Relaxed surfaces of Nb5Se4 (I4/m)

Miller indices refer to the conventional cell with roughly a = 10.0 Å, c = 3.5 Å. A slab's termination, or an adsorbate's site, needn't be the most stable one. Unless it was free, the lattice is the bulk crystal's, which may come from another functional.

A (110) slab (10 Nb and 8 Se atoms), relaxed in r2SCAN:
18
Lattice="3.4497 0 0 1.7248 7.0303 0 0 0 26.5879" pbc="T T F"
Se 1.725 5.682 7.371
Nb 1.725 0.636 7.853
Se 3.45 2.609 7.905
Nb 3.45 4.809 9.291
Nb 1.725 7.007 9.858
Nb 1.725 2.28 10.052
Se 1.725 4.666 11.33
Se 3.45 1.621 12.081
Nb 3.45 6.634 12.138
Nb 3.45 0.396 14.45
Se 3.45 5.409 14.507
Se 1.725 2.364 15.258
Nb 1.725 4.75 16.536
Nb 1.725 0.024 16.73
Nb 3.45 2.222 17.297
Se 3.45 4.421 18.683
Nb 1.725 6.394 18.735
Se 1.725 1.348 19.217

A (210) slab (25 Nb and 20 Se atoms), relaxed in r2SCAN:
45
Lattice="3.4497 0 0 0 22.2317 0 0 0 28.2687" pbc="T T F"
Se 1.725 0.089 7.209
Nb 0 20.27 7.666
Se 1.725 18.191 7.826
Se 0 15.29 9.28
Nb 0 22.192 9.271
Nb 1.725 20.075 9.842
Nb 1.725 13.384 9.85
Nb 0 17.832 9.901
Se 0 11.316 10.009
Se 1.725 0.147 11.392
Nb 1.725 15.61 11.434
Se 1.725 8.474 11.578
Se 1.725 18.284 11.931
Nb 0 13.327 11.955
Nb 0 6.524 12.051
Nb 1.725 11.018 12.086
Nb 0 20.432 12.069
Se 1.725 4.493 12.434
Se 0 15.567 13.555
Nb 0 8.887 13.667
Nb 1.725 21.931 14.035
Nb 1.725 6.669 14.134
Se 0 11.537 14.066
Se 0 1.802 14.203
Nb 1.725 13.64 14.233
Nb 0 4.452 14.601
Se 0 20.004 14.714
Se 1.725 8.846 15.834
Nb 1.725 2.321 16.183
Nb 0 6.815 16.218
Nb 0 15.139 16.2
Nb 0 0.012 16.313
Se 1.725 17.287 16.337
Se 1.725 4.865 16.69
Nb 1.725 19.961 16.835
Se 1.725 13.192 16.877
Se 0 2.023 18.26
Nb 1.725 15.496 18.427
Nb 0 17.738 18.368
Nb 1.725 22.187 18.418
Nb 0 13.379 18.997
Se 0 20.281 18.988
Se 1.725 17.379 20.443
Nb 0 15.301 20.603
Se 1.725 13.25 21.06

A (310) slab (20 Nb and 16 Se atoms), relaxed in r2SCAN:
36
Lattice="3.4497 0 0 1.7248 15.7202 0 0 0 29.1409" pbc="T T F"
Se 1.725 8.068 6.985
Nb 3.45 6.119 7.769
Se 1.725 4.091 8.264
Nb 3.45 8.275 9.04
Nb 1.725 6.28 9.946
Se 3.45 1.474 10.185
Nb 3.45 4.08 10.362
Se 1.725 8.794 11.107
Nb 3.45 15.416 11.056
Se 1.725 13.398 11.56
Nb 3.45 6.986 12.09
Nb 1.725 2.137 12.272
Se 1.725 4.854 12.296
Nb 1.725 15.713 13.151
Se 3.45 10.869 13.583
Nb 3.45 13.481 13.66
Nb 1.725 8.779 13.801
Se 3.45 2.459 14.368
Se 3.45 6.973 14.773
Nb 1.725 0.653 15.34
Nb 1.725 11.671 15.481
Se 1.725 14.283 15.558
Nb 3.45 9.439 15.99
Se 1.725 4.578 16.845
Nb 1.725 7.295 16.869
Nb 3.45 2.446 17.051
Se 3.45 11.755 17.581
Se 1.725 0.638 18.034
Nb 1.725 9.736 18.085
Nb 3.45 5.352 18.779
Se 3.45 7.958 18.956
Nb 1.725 3.152 19.195
Nb 3.45 1.157 20.101
Se 1.725 5.341 20.877
Nb 3.45 3.313 21.372
Se 1.725 1.364 22.156

A (120) slab (25 Nb and 20 Se atoms), relaxed in r2SCAN:
45
Lattice="3.4497 0 0 0 22.2317 0 0 0 29.1923" pbc="T T F"
Se 0 21.315 6.975
Nb 1.725 0.743 8.229
Nb 1.725 20.558 8.921
Se 0 2.627 9.263
Se 1.725 5.997 9.658
Nb 0 0.013 10.278
Nb 0 7.826 10.723
Se 0 19.517 10.777
Nb 1.725 2.053 11.227
Nb 0 4.564 11.179
Se 1.725 9.715 11.335
Se 0 12.799 11.776
Nb 1.725 21.053 12.202
Nb 1.725 6.512 12.401
Se 0 0.785 12.916
Nb 1.725 14.489 12.874
Se 1.725 3.866 13.127
Nb 0 8.631 13.255
Nb 1.725 11.457 13.408
Se 0 16.199 13.925
Se 1.725 19.248 14.165
Nb 0 5.509 14.421
Nb 0 13.339 14.596
Nb 0 21.169 14.771
Se 1.725 7.43 15.027
Se 0 10.479 15.267
Nb 1.725 15.221 15.784
Nb 0 18.047 15.938
Se 1.725 0.581 16.065
Se 0 3.661 16.276
Nb 1.725 12.189 16.318
Nb 1.725 20.166 16.791
Nb 1.725 5.625 16.99
Se 0 13.879 17.416
Se 1.725 16.963 17.857
Nb 1.725 2.393 17.965
Nb 0 22.114 18.013
Se 0 7.161 18.416
Nb 0 18.852 18.47
Nb 0 4.433 18.915
Se 1.725 20.681 19.534
Se 0 1.819 19.93
Nb 1.725 6.12 20.271
Nb 1.725 3.704 20.963
Se 0 5.363 22.217
